Relaxed structures: Ba2AuS3

In Ba2AuS3, one Au atom in 5 was replaced by Cu, As or Bi. All runs used one cell of 30 atoms, in which the atoms and the lattice relaxed.

Ba2AuS3 (C2/m), relaxed in PBEsol (VASP):
{"group": "C2/m", "cell": {"a": 6.529, "b": 15.381, "c": 4.243, "beta": 130.52}, "sites": [["Au", "2a", 0, 0, 0], ["Ba", "4g", 0, 0.3553, 0], ["S", "2d", 0, 0.5, 0.5], ["S", "4g", 0, 0.1552, 0]]}

Ba2AuS3 (C2/m), relaxed in r2SCAN (VASP):
{"group": "C2/m", "cell": {"a": 6.623, "b": 15.597, "c": 4.311, "beta": 130.6}, "sites": [["Au", "2a", 0, 0, 0], ["Ba", "4g", 0, 0.3556, 0], ["S", "2d", 0, 0.5, 0.5], ["S", "4g", 0, 0.1545, 0]]}

Cu substituting for Au in Ba2AuS3 (C2/m), 1 in 5, relaxed in PBEsol (VASP):
{"group": "C2/m", "cell": {"a": 13.674, "b": 15.342, "c": 9.826, "beta": 128.94}, "sites": [["Au", "4i", 0.1053, 0.5, 0.4075], ["Au", "4i", 0.202, 0, 0.8023], ["Ba", "4g", 0, 0.3531, 0], ["Ba", "8j", 0.0987, 0.1445, 0.397], ["Ba", "8j", 0.2015, 0.3558, 0.8011], ["Cu", "2a", 0, 0, 0], ["S", "2c", 0, 0, 0.5], ["S", "4g", 0, 0.1497, 0], ["S", "4i", 0.0953, 0.5, 0.8942], ["S", "4i", 0.192, 0, 0.2881], ["S", "8j", 0.1018, 0.3446, 0.4027], ["S", "8j", 0.2013, 0.1553, 0.8014]]}

As substituting for Au in Ba2AuS3 (C2/m), 1 in 5, relaxed in PBEsol (VASP):
30
Lattice="8.5069 -4.8983 0 6.3821 2.4524 -7.751 6.382 2.4523 7.7509" pbc="T T T"
Ba 8.51 0.043 -5.464
Ba 12.772 -0.024 -5.506
S 14.831 -2.439 -5.183
S 4.254 0.005 -2.379
S 8.485 -0.025 -2.371
S 12.723 0.046 -2.375
S 17.019 0.009 -2.375
Ba 10.635 -2.475 -2.272
Ba 14.878 -2.429 -2.169
Ba 10.654 2.485 -2.232
S 8.632 -2.555 0.011
S 4.243 -2.434 0.011
S 12.701 -2.437 0.011
Au 4.239 0.015 0.011
Au 8.483 -0.047 0.011
Au 17.105 0.002 0.011
As 20.832 0.015 0.012
Au 12.689 0.064 0.011
S 8.559 2.438 0.011
S 12.88 2.584 0.011
Ba 14.878 -2.429 2.191
Ba 10.635 -2.474 2.294
Ba 10.654 2.484 2.254
S 4.254 0.005 2.401
S 8.485 -0.025 2.393
S 12.723 0.046 2.397
S 17.018 0.009 2.397
S 14.831 -2.439 5.205
Ba 8.51 0.043 5.486
Ba 12.772 -0.024 5.528

Bi substituting for Au in Ba2AuS3 (C2/m), 1 in 5, relaxed in PBEsol (VASP):
30
Lattice="8.4493 -4.9654 0 6.3398 2.4875 -7.8172 6.3398 2.4875 7.8172" pbc="T T T"
Ba 8.467 0.026 -5.529
Ba 12.682 0.022 -5.532
S 14.756 -2.481 -5.103
S 4.223 -0.007 -2.391
S 8.433 0.02 -2.403
S 12.633 -0.011 -2.403
S 16.939 0.019 -2.392
Ba 10.564 -2.519 -2.327
Ba 10.581 2.473 -2.315
Ba 14.791 -2.456 -2.134
S 4.236 -2.467 -0.001
S 12.571 -2.514 -0.001
S 8.577 -2.402 -0.001
Au 4.192 -0.011 -0.001
Au 8.451 0.04 -0.001
Au 12.581 -0.035 -0.001
Au 17.085 0.021 -0.001
Bi 20.671 0.011 -0.001
S 12.793 2.416 -0.001
S 8.574 2.494 -0.001
Ba 14.791 -2.456 2.133
Ba 10.564 -2.519 2.326
Ba 10.581 2.473 2.314
S 4.223 -0.007 2.39
S 8.433 0.02 2.402
S 12.633 -0.011 2.401
S 16.939 0.019 2.391
S 14.756 -2.481 5.102
Ba 8.467 0.026 5.528
Ba 12.682 0.022 5.53

Bi substituting for Au in Ba2AuS3 (C2/m), 1 in 5, relaxed in r2SCAN (VASP):
30
Lattice="8.6047 -5.0279 0 6.4554 2.5172 -7.9301 6.4554 2.5172 7.9301" pbc="T T T"
Ba 8.627 0.023 -5.614
Ba 12.919 0.023 -5.614
S 15.024 -2.513 -5.189
Ba 10.766 -2.549 -2.352
S 4.301 -0.012 -2.417
S 8.592 0.012 -2.427
S 12.863 -0.004 -2.426
S 17.236 0.018 -2.415
Ba 10.771 2.499 -2.338
Ba 15.061 -2.491 -2.172
S 12.818 -2.552 -0.001
S 4.324 -2.497 -0.001
S 8.753 -2.458 -0.001
Au 4.277 -0.011 -0.001
Au 8.606 0.033 -0.001
Au 12.82 -0.029 -0.001
Au 17.322 0.017 -0.001
Bi 21.055 0.009 -0.001
S 8.712 2.529 -0.001
S 13.046 2.473 -0.001
Ba 15.061 -2.491 2.171
Ba 10.771 2.499 2.337
Ba 10.766 -2.549 2.351
S 4.301 -0.012 2.416
S 8.592 0.012 2.425
S 12.863 -0.004 2.425
S 17.236 0.018 2.414
S 15.024 -2.513 5.188
Ba 8.627 0.023 5.612
Ba 12.919 0.023 5.613
